Tetragonal Sc2BiO4I from first principles

Sc2BiO4I was derived from Sc2BiO4Cl (P4/mmm; itself a randomly generated crystal) by replacing Cl by I.

PBEsol: plane-wave DFT (ABINIT), gave the structure
G0W0@PBEsol: many-body GW (VASP), at the PBEsol geometry
MACE-MPA-0: machine-learned potential, relaxed for itself

Computing times, on virtual CPUs of a shared server
Method | k-points | One run
PBEsol (ABINIT) | 6×6×3 | 2.5 min on 12 CPUs
mBJ (VASP) | 6×6×3 | not given
r2SCAN (GPAW) | 6×6×3 | not given
HSE06 (VASP) | 3×3×2 | not given
G0W0@PBEsol (VASP) | 3×3×1 | not given
MACE-MPA-0 | n/a | under 1 s on 1 CPU
One run is the wall time to compute the 8-atom cell from scratch, at fixed geometry with those k-points, plus any analysis of its bands, orbitals and charges, which differs between methods.

A machine-learned potential finds that this structure, once disturbed, distorts and gains at least 7 meV per atom. The G0W0@PBEsol k-mesh misses a band edge, which was reached by a step of 0.39 eV along the PBEsol bands. Spin-orbit coupling is left out of the properties listed below, though the crystal holds Bi and I. The formation energy's elemental references include the I2 molecule.

data_Sc2BiO4I
_symmetry_space_group_name_H-M 'P4/mmm'
_symmetry_Int_Tables_number 123
_cell_length_a 3.904
_cell_length_b 3.904
_cell_length_c 9.914
_cell_angle_alpha 90
_cell_angle_beta 90
_cell_angle_gamma 90
loop_
_atom_site_label
_atom_site_fract_x
_atom_site_fract_y
_atom_site_fract_z
O1 0 0.5 0.3499
I1 0 0 0
Sc1 0 0 0.2855
Bi1 0.5 0.5 0.5

Sc has 1 I at 2.83 and 4 O at 2.05 Å; Bi has 8 O at 2.45 Å.

Property | PBEsol | G0W0@PBEsol | MACE-MPA-0
Band gap (eV) | 2.08 | 3.83 | n/a
Formation energy (eV/atom) | −2.381 | n/a | −2.463
Volume per atom (Å³) | 18.89 | n/a | 19.24
Bulk modulus (GPa) | n/a | n/a | 84

In PBEsol the gap is indirect; the valence edge is mainly I p and O p; the conduction edge is mainly Sc d.

At 0 K, MACE-MPA-0 finds it unstable, with imaginary vibration at the zone centre (down to 26i cm⁻¹).